Relaxed structures: P6/mmm TaB2(10-11) on P63/mmc Hf2S(0001)

6 cells of TaB2(10-11) on 8 of Hf2S(0001), with [11-2-3] along [5-4-10]; the film is strained by +1.5% and −1.6% in the plane and +0.0% along its normal. The learned potential PET-MAD placed the film on the substrate, for up to three pairs of terminations. DFT then relaxed up to 6 Å on each side of the interface, with the rest of the substrate held and the rest of the film rigid, and the same atoms of each slab alone.

The interface (72 B, 32 Hf, 16 S and 36 Ta atoms), relaxed in r2SCAN+rVV10:
156
Lattice="-1.6829 8.7445 0 -8.4144 -2.9148 0 0 0 36" pbc="T T F"
S -6.734 -0.004 6.565
S -3.368 -0.004 6.565
S -8.416 2.911 6.565
S -5.051 2.911 6.565
S -1.685 2.911 6.565
S -6.734 5.826 6.565
S -3.368 5.826 6.565
S -1.685 8.741 6.565
Hf -8.414 -0.974 8.099
Hf -5.048 -0.974 8.099
Hf -6.731 1.941 8.099
Hf -3.365 1.94 8.099
Hf -8.414 4.855 8.099
Hf -5.048 4.855 8.099
Hf -1.682 4.855 8.099
Hf -3.365 7.77 8.099
Hf -6.732 -1.944 10.509
Hf -8.415 0.971 10.509
Hf -5.049 0.971 10.509
Hf -1.683 0.971 10.509
Hf -6.732 3.886 10.509
Hf -3.366 3.886 10.509
Hf -5.049 6.801 10.509
Hf -1.683 6.801 10.509
S -6.742 5.833 12.247
S -1.699 8.738 12.247
S -6.72 0.013 12.278
S -3.38 0.008 12.27
S -8.4 2.898 12.26
S -5.014 2.898 12.271
S -1.652 2.923 12.27
S -3.376 5.824 12.255
Hf -6.792 -1.937 13.988
Hf -1.701 0.99 14.007
Hf -6.687 3.873 13.97
Hf -3.292 3.891 14.019
Hf -5.099 6.809 13.999
Hf -1.693 6.76 13.977
Hf -8.355 0.985 14.061
Hf -5.043 0.976 14.071
Hf -8.312 4.823 16.232
Hf -4.903 4.83 16.318
Hf -3.322 7.757 16.295
Hf -5.264 -1.15 16.451
Hf -8.568 -1.043 16.506
Hf -3.386 2.049 16.525
Hf -1.528 4.912 16.492
Hf -6.642 2.187 16.553
B -1.784 2.63 18.325
B -4.924 3.054 18.286
B -8.028 3.474 18.317
B -7.089 -0.779 18.413
B -2.639 6.917 18.443
B -4.026 -1.279 18.479
Ta -6.214 5.09 18.845
Ta -9.25 5.599 18.848
Ta -2.189 0.259 18.88
Ta -5.27 0.731 18.915
Ta -8.378 1.189 18.937
Ta -3.111 4.602 18.895
B -5.676 -1.61 19.047
B -0.345 1.796 19.041
B -3.445 2.265 19.038
B -6.554 2.72 19.049
B -1.224 6.098 19.029
B -4.298 6.615 18.962
B -0.547 0.67 20.508
B -3.627 1.165 20.519
B -6.719 1.645 20.529
B -1.41 5.034 20.525
B -4.509 5.522 20.51
B -7.577 6.007 20.505
Ta -4.045 -1.205 20.877
Ta -7.127 -0.715 20.88
Ta -1.796 2.688 20.871
Ta -4.893 3.17 20.869
Ta -7.988 3.648 20.866
Ta -2.656 7.045 20.87
B -2.195 0.349 21.203
B -5.277 0.841 21.222
B -8.371 1.327 21.242
B -3.052 4.722 21.224
B -6.131 5.206 21.207
B -9.211 5.69 21.196
B -2.383 -0.77 22.593
B -5.468 -0.288 22.593
B -8.558 0.2 22.595
B -3.231 3.602 22.591
B -6.316 4.088 22.585
B -9.398 4.574 22.586
Ta -0.539 0.778 22.949
Ta -3.625 1.268 22.95
Ta -6.707 1.753 22.952
Ta -1.381 5.153 22.954
Ta -4.466 5.643 22.954
Ta -7.553 6.124 22.951
B -4.022 -1.08 23.291
B -7.107 -0.595 23.291
B -1.778 2.806 23.291
B -4.863 3.292 23.291
B -7.949 3.778 23.291
B -2.619 7.178 23.291
B -7.291 -1.679 24.676
B -1.962 1.722 24.676
B -5.047 2.207 24.676
B -8.133 2.693 24.676
B -2.804 6.094 24.676
B -5.889 6.58 24.676
Ta -2.361 -0.617 25.022
Ta -5.446 -0.132 25.022
Ta -8.531 0.354 25.022
Ta -3.202 3.755 25.022
Ta -6.288 4.241 25.022
Ta -9.373 4.726 25.022
B -0.515 0.928 25.363
B -3.6 1.414 25.363
B -6.686 1.9 25.363
B -1.357 5.3 25.363
B -4.442 5.786 25.363
B -7.527 6.272 25.363
B -0.706 -0.188 26.755
B -3.791 0.298 26.755
B -6.877 0.784 26.755
B -1.547 4.184 26.755
B -4.633 4.67 26.755
B -7.718 5.156 26.755
Ta -7.275 -1.558 27.074
Ta -1.946 1.842 27.074
Ta -5.031 2.328 27.074
Ta -8.116 2.814 27.074
Ta -2.787 6.215 27.074
Ta -5.872 6.7 27.074
B -2.348 -0.523 27.432
B -5.433 -0.037 27.432
B -8.518 0.449 27.432
B -3.189 3.85 27.432
B -6.274 4.335 27.432
B -9.36 4.821 27.432
Ta -0.69 -0.071 29.061
Ta -3.775 0.415 29.061
Ta -6.861 0.901 29.061
Ta -1.532 4.301 29.061
Ta -4.617 4.787 29.061
Ta -7.702 5.273 29.061
B -5.613 -1.099 29.223
B -8.698 -0.613 29.223
B -3.369 2.787 29.223
B -6.454 3.273 29.223
B -9.54 3.759 29.223
B -4.21 7.16 29.223
B -7.261 -1.492 29.475
B -1.932 1.908 29.475
B -5.017 2.394 29.475
B -8.102 2.88 29.475
B -2.773 6.281 29.475
B -5.859 6.766 29.475

The strained slab of P6/mmm TaB2(10-11) alone (72 B and 36 Ta atoms), relaxed in r2SCAN+rVV10:
108
Lattice="-1.6829 8.7445 0 -8.4144 -2.9148 0 0 0 24" pbc="T T F"
B -4.039 -1.224 6.482
B -7.124 -0.738 6.482
B -1.795 2.662 6.482
B -4.88 3.148 6.482
B -7.966 3.634 6.482
B -2.636 7.035 6.482
B -0.357 1.809 6.75
B -1.198 6.181 6.749
B -4.283 6.667 6.749
B -5.686 -1.592 6.75
B -3.442 2.295 6.75
B -6.527 2.78 6.75
Ta -2.194 0.291 6.915
Ta -5.279 0.777 6.915
Ta -8.365 1.263 6.915
Ta -3.036 4.664 6.915
Ta -6.121 5.15 6.915
Ta -9.206 5.635 6.915
B -0.535 0.724 8.541
B -3.62 1.21 8.541
B -6.705 1.695 8.541
B -1.376 5.096 8.541
B -4.461 5.582 8.541
B -7.547 6.068 8.541
Ta -4.019 -1.154 8.906
Ta -7.104 -0.669 8.906
Ta -1.775 2.732 8.906
Ta -4.86 3.218 8.906
Ta -7.945 3.704 8.906
Ta -2.616 7.104 8.906
B -2.178 0.382 9.219
B -5.263 0.868 9.219
B -8.348 1.354 9.219
B -3.019 4.755 9.219
B -6.105 5.24 9.219
B -9.19 5.726 9.219
B -2.368 -0.739 10.607
B -5.453 -0.253 10.607
B -8.538 0.233 10.607
B -3.209 3.634 10.607
B -6.294 4.119 10.607
B -9.38 4.605 10.607
Ta -0.523 0.807 10.969
Ta -3.608 1.293 10.969
Ta -6.694 1.779 10.969
Ta -1.364 5.18 10.969
Ta -4.45 5.665 10.969
Ta -7.535 6.151 10.969
B -4.002 -1.051 11.309
B -7.087 -0.566 11.309
B -1.758 2.835 11.309
B -4.843 3.321 11.309
B -7.928 3.807 11.309
B -2.599 7.207 11.309
B -7.271 -1.65 12.695
B -1.942 1.75 12.695
B -5.027 2.236 12.695
B -8.112 2.722 12.695
B -2.783 6.123 12.695
B -5.869 6.608 12.695
Ta -2.341 -0.589 13.04
Ta -5.426 -0.103 13.04
Ta -8.511 0.383 13.04
Ta -3.182 3.784 13.04
Ta -6.267 4.27 13.04
Ta -9.352 4.755 13.04
B -0.495 0.957 13.382
B -3.58 1.443 13.382
B -6.665 1.929 13.382
B -1.336 5.329 13.382
B -4.421 5.815 13.382
B -7.507 6.301 13.382
B -0.686 -0.159 14.773
B -3.771 0.327 14.773
B -6.856 0.813 14.773
B -1.527 4.213 14.773
B -4.612 4.699 14.773
B -7.698 5.185 14.773
Ta -7.254 -1.529 15.092
Ta -1.925 1.871 15.092
Ta -5.01 2.357 15.092
Ta -8.096 2.843 15.092
Ta -2.767 6.244 15.092
Ta -5.852 6.729 15.092
B -2.327 -0.494 15.451
B -5.413 -0.008 15.451
B -8.498 0.478 15.451
B -3.169 3.878 15.451
B -6.254 4.364 15.451
B -9.339 4.85 15.451
Ta -0.67 -0.042 17.08
Ta -3.755 0.444 17.08
Ta -6.84 0.93 17.08
Ta -1.511 4.33 17.08
Ta -4.596 4.816 17.08
Ta -7.682 5.302 17.08
B -5.592 -1.07 17.241
B -8.678 -0.584 17.241
B -3.349 2.816 17.241
B -6.434 3.302 17.241
B -9.519 3.788 17.241
B -4.19 7.189 17.241
B -7.241 -1.463 17.494
B -1.911 1.937 17.494
B -4.997 2.423 17.494
B -8.082 2.909 17.494
B -2.753 6.309 17.494
B -5.838 6.795 17.494
